Relaxed structures from a DFT study of the gas-phase ligand exchange IrF6 + SiCl4 → IrClF5 + SiCl3F

They can include metastable forms and fragments. Learned potentials proposed many of the starting structures.

The products' complex (4 Cl, 6 F, 1 Ir and 1 Si atoms, quartet), relaxed in ωB97X-D3(BJ):
12
pbc="F F F"
Ir -0.047 1.604 1.19
F 1.675 1.611 0.541
F -1.733 1.589 1.928
F -0.084 -0.236 1.079
F 0.027 3.432 1.401
F -1.33 -1.415 -1.444
F 0.649 1.43 2.899
Cl -0.871 1.811 -0.828
Si 0.021 -2.217 -1.627
Cl -0.127 -3.313 -3.308
Cl 1.524 -0.888 -1.797
Cl 0.296 -3.409 -0.035

An intermediate (4 Cl, 6 F, 1 Ir and 1 Si atoms, quartet), relaxed in ωB97X-D3(BJ):
12
pbc="F F F"
Ir -0.108 0.722 1.339
F 0.575 0.204 -0.623
F -1.902 0.54 0.747
F -0.041 -1.088 1.664
F 1.683 0.876 1.887
F -0.687 1.155 3.02
F -0.093 2.451 0.744
Cl 0.953 -0.556 -3.379
Si 0.673 -1.189 -1.509
Cl -2.283 1.227 -1.848
Cl -1.027 -2.185 -1.262
Cl 2.256 -2.156 -0.779
